Relaxed structures from a DFT study of interstitial O in amorphous In-Ga oxide (In:Ga = 1:5)

They can include metastable forms and reference structures, such as a clean host or a free molecule. Learned potentials proposed many of the starting structures, and made any amorphous part.

A periodic cell (Ga60In12O109, charge -2), relaxed in HSE06:
181
Lattice="13.1346 0 0 0 13.1346 0 0 0 13.1346" pbc="T T T"
O 6.605 9.5 0.099
O 9.42 1.823 0.224
Ga 0.683 6.484 0.397
O 1.038 12.572 0.441
Ga 2.24 9.414 0.559
O 11.591 11.008 0.595
O 9.582 9.053 0.841
O 7.694 4.58 0.941
Ga 10.742 7.623 0.963
Ga 0.108 3.347 1.15
O 4.654 7.339 1.11
O 8.708 11.504 1.085
O 1.933 7.654 1.153
Ga 3.148 1.926 1.294
O 6.856 0.648 1.362
In 6.442 2.915 1.532
O 10.165 6.058 1.544
O 0.281 5.139 1.578
Ga 10.139 2.2 1.834
O 3.381 0.174 1.876
In 5.765 8.949 1.923
Ga 5.113 12.701 1.869
O 1.546 2.494 1.987
O 4.406 3.062 1.994
O 11.851 2.665 2.071
O 2.482 10.375 2.133
Ga 1.734 12.157 2.088
Ga 8.222 12.834 2.234
Ga 8.833 5.176 2.284
O 11.791 8.395 2.319
Ga 8.797 10.096 2.322
Ga 11.791 10.264 2.279
O 5.522 10.968 2.406
Ga 3.336 7.187 2.53
O 0.205 10.955 2.804
O 9.568 0.759 2.929
O 9.528 3.6 2.933
O 2.801 5.438 2.904
O 7.671 8.766 2.92
O 10.31 10.558 3.368
O 1.31 0.104 3.54
Ga 3.921 4.077 3.508
O 4.702 8.171 3.481
O 6.757 3.014 3.597
In 0.851 5.338 3.631
Ga 1.343 9.684 3.629
O 7.913 11.592 3.61
O 5.571 0.092 3.683
Ga 1.311 1.982 3.779
O 7.948 5.884 3.764
O 2.098 7.951 3.817
Ga 11.659 7.72 4.041
In 11.19 3.931 4.149
O 11.993 5.907 4.062
Ga 6.152 11.499 4.12
O 0.157 3.421 4.309
O 2.93 2.767 4.393
O 5.069 5.125 4.387
Ga 8.191 7.665 4.358
Ga 6.765 4.638 4.552
O 12.963 8.89 4.65
O 9.962 8.119 4.711
Ga 9.827 0.778 4.797
In 6.245 1.489 5.074
O 11.187 1.962 5.09
Ga 5.127 8.548 5.205
Ga 10.017 10.577 5.205
O 1.808 10.651 5.155
O 5.152 10.462 5.328
Ga 1.484 12.508 5.259
O 8.312 1.585 5.529
O 1.274 5.912 5.585
Ga 2.155 7.526 5.631
O 6.822 7.905 5.566
O 1.133 1.363 5.667
O 9.777 12.358 5.745
O 9.85 4.421 5.831
O 3.227 13.089 5.905
Ga 3.08 1.93 6.081
Ga 12.743 2.319 6.118
O 3.906 7.614 6.182
Ga 0.149 9.986 6.249
O 13.06 11.962 6.187
O 6.303 12.639 6.152
O 4.859 2.377 6.336
O 7.159 4.114 6.314
O 11.312 9.89 6.342
O 8.545 10.031 6.277
Ga 4.565 11.944 6.411
Ga 8.725 3.111 6.475
Ga 13.124 5.655 6.893
O 11.633 6.757 6.91
Ga 10.558 8.328 6.896
O 1.302 8.538 6.878
O 12.354 3.939 6.954
O 9.108 7.163 6.996
In 8.069 11.923 7.017
Ga 10.133 5.639 7.175
O 3.825 5.131 7.432
In 7.566 8.443 7.526
O 2.222 2.801 7.579
In 5.554 3.963 7.712
O 12.41 1.414 7.753
Ga 12.775 12.732 7.798
Ga 4.37 6.94 7.906
O 9.429 2.42 8.03
O 5.538 8.567 8.01
O 4.307 11.364 8.134
O 6.626 1.923 8.303
Ga 2.366 4.531 8.314
O 0.083 10.063 8.292
O 0.989 5.712 8.353
O 5.913 5.958 8.534
O 1.336 12.842 8.529
In 11.412 2.997 8.746
Ga 1.504 8.791 8.712
O 10.31 9.101 8.673
O 7.306 10.517 8.721
O 3.618 0.719 8.789
Ga 1.923 1.467 8.818
O 10.196 4.887 8.829
O 8.446 12.812 8.839
Ga 5.481 10.152 8.879
O 11.454 12.083 8.913
O 2.993 7.496 9.02
Ga 8.229 1.496 9.064
Ga 11.676 10.245 9.206
Ga 5.142 1.538 9.329
Ga 2.828 11.97 9.284
O 8.062 7.505 9.457
O 2.495 10.115 9.673
O 4.937 3.325 9.762
Ga 6.761 6.37 10.067
O 12.316 4.197 10.248
O 2.376 4.635 10.168
O 0.706 7.895 10.186
Ga 9.614 8.19 10.154
Ga 8.177 11.441 10.162
O 1.115 2.139 10.263
Ga 1.997 6.491 10.436
O 10.903 1.691 10.463
Ga 10.924 5.351 10.481
Ga 11.15 13.009 10.499
O 5.091 10.076 10.64
O 11.02 7.149 10.673
O 5.416 0.577 10.834
O 8.21 1.753 10.884
O 7.104 4.825 11.042
Ga 3.425 9.263 11.021
O 11.616 9.863 11.032
O 2.609 12.568 11.04
Ga 0.839 3.926 11.077
O 9.727 12.037 11.107
O 8.685 9.503 11.173
O 6.014 7.408 11.445
Ga 5.5 3.835 11.458
Ga 12.635 8.387 11.463
O 12.654 12.685 11.484
O 3.152 7.523 11.595
O 7.127 11.787 11.617
Ga 9.732 2.46 11.685
O 9.843 4.332 11.719
Ga 3.981 0.218 11.914
O 0.988 5.693 11.924
In 1.09 0.911 11.972
Ga 7.505 8.338 12.148
In 7.001 0.668 12.26
O 8.656 6.959 12.339
Ga 5.616 10.781 12.304
O 4.509 4.965 12.416
Ga 8.312 5.184 12.421
Ga 4.568 6.734 12.512
O 0.811 9.724 12.526
O 3.055 1.634 12.628
O 0.356 2.855 12.573
In 9.861 10.652 12.629
O 6.097 2.543 12.668
O 3.73 9.922 12.734
Ga 13.081 11.345 12.703
O 12.277 7.458 13.017
O 5.047 12.382 13.093
